Relaxed structures: Im-3m W(111) on P63/mmc V2AlC(0001)

3 cells of W(111) on 7 of V2AlC(0001), with [11-2] along [5-4-10]; the film is strained by −1.5% and −1.5% in the plane and +1.5% along its normal. The learned potential PET-MAD placed the film on the substrate, for up to three pairs of terminations. DFT then relaxed up to 6 Å on each side of the interface, with the rest of the substrate held and the rest of the film rigid, and the same atoms of each slab alone.

The interface (Al14C14V28W39), relaxed in r2SCAN+rVV10:
95
Lattice="-1.4399 7.4818 0 -5.7595 -4.9878 0 0 0 38.4" pbc="T T F"
Al -5.758 -3.321 7.364
Al -4.318 -0.827 7.364
Al -1.438 -0.827 7.364
Al -5.758 1.667 7.364
Al -2.878 1.667 7.364
Al -4.318 4.161 7.364
Al -1.438 4.161 7.364
V -5.759 -1.661 9.569
V -2.879 -1.661 9.569
V -4.319 0.833 9.569
V -1.439 0.833 9.569
V -5.759 3.327 9.569
V -2.879 3.327 9.569
V -1.439 5.821 9.569
C -5.759 -4.984 10.692
C -4.319 -2.49 10.692
C -5.759 0.004 10.692
C -2.88 0.003 10.692
C -4.319 2.497 10.692
C -1.44 2.497 10.692
C -2.88 4.991 10.692
V -5.759 -3.323 11.824
V -4.319 -0.829 11.824
V -1.439 -0.829 11.824
V -5.759 1.665 11.824
V -2.879 1.665 11.824
V -4.319 4.159 11.824
V -1.439 4.159 11.824
Al -5.76 -1.663 13.973
Al -2.88 -1.663 13.973
Al -4.32 0.831 13.973
Al -1.44 0.831 13.973
Al -5.76 3.325 13.973
Al -2.88 3.325 13.973
Al -1.44 5.819 13.973
V -5.764 -3.274 16.102
V -1.482 -0.86 16.102
V -5.714 1.641 16.102
V -2.898 1.671 16.145
V -1.438 4.136 16.145
V -4.302 4.168 16.145
V -4.318 -0.831 16.156
C -0.001 0 17.091
C -4.308 -2.482 17.27
C -5.755 -0.015 17.272
C -2.895 0.004 17.273
C -4.299 2.476 17.291
C -1.435 2.522 17.291
C -2.905 4.98 17.291
V -1.384 0.818 18.245
V -5.8 3.286 18.243
V -1.454 5.874 18.245
V -5.721 -1.664 18.501
V -2.898 -1.629 18.505
V -4.339 0.8 18.505
V -2.881 3.326 18.465
W -2.427 0.832 20.4
W -5.26 4.164 20.398
W -0.961 4.953 20.4
W -1.44 7.472 20.965
W -4.321 -0.84 21.09
W -2.881 3.315 21.149
W -6.226 -2.518 22.048
W -1.916 -1.65 22.047
W -4.823 1.65 22.047
W -2.395 0.82 23.009
W -5.285 4.144 23.006
W -0.963 4.984 23.008
W -4.322 -0.84 23.906
W -2.882 3.316 23.915
W -1.441 7.473 23.896
W -4.802 1.653 24.829
W -0.48 2.486 24.829
W -3.364 5.811 24.829
W -2.401 0.822 25.762
W -5.281 4.147 25.762
W -0.961 4.979 25.762
W -4.32 -0.841 26.69
W -2.88 3.316 26.69
W -1.44 7.472 26.69
W -4.799 1.653 27.615
W -0.479 2.484 27.615
W -3.359 5.809 27.615
W -2.399 0.821 28.545
W -5.278 4.146 28.545
W -0.959 4.978 28.545
W -4.318 -0.844 29.508
W -2.878 3.313 29.508
W -1.438 7.47 29.508
W -6.236 -2.505 30.326
W -4.796 1.652 30.326
W -3.356 5.808 30.326
W -2.398 0.821 31.073
W -5.278 4.146 31.073
W -0.958 4.978 31.073

The strained slab of Im-3m W(111) alone (W39), relaxed in r2SCAN+rVV10:
39
Lattice="-1.4399 7.4818 0 -5.7595 -4.9878 0 0 0 24" pbc="T T F"
W -2.402 0.825 6.688
W -5.281 4.15 6.688
W -0.962 4.981 6.688
W -4.325 -0.837 7.44
W -0.005 -0.005 7.44
W -2.885 3.32 7.44
W -1.926 -1.668 8.194
W -4.806 1.658 8.194
W -0.486 2.489 8.194
W -2.402 0.825 9.215
W -5.282 4.15 9.215
W -0.963 4.982 9.215
W -4.323 -0.837 10.12
W -2.883 3.319 10.12
W -1.443 7.476 10.12
W -4.804 1.657 11.055
W -0.484 2.488 11.055
W -3.364 5.814 11.055
W -2.403 0.825 11.998
W -5.282 4.15 11.998
W -0.963 4.982 11.998
W -4.321 -0.838 12.926
W -2.881 3.319 12.926
W -1.442 7.475 12.926
W -4.801 1.656 13.851
W -0.481 2.487 13.851
W -3.361 5.812 13.851
W -2.4 0.824 14.781
W -5.28 4.149 14.781
W -0.96 4.981 14.781
W -4.319 -0.84 15.744
W -2.879 3.316 15.744
W -1.439 7.473 15.744
W -6.237 -2.502 16.562
W -4.797 1.655 16.562
W -3.357 5.811 16.562
W -2.399 0.824 17.309
W -5.279 4.149 17.309
W -0.96 4.981 17.309
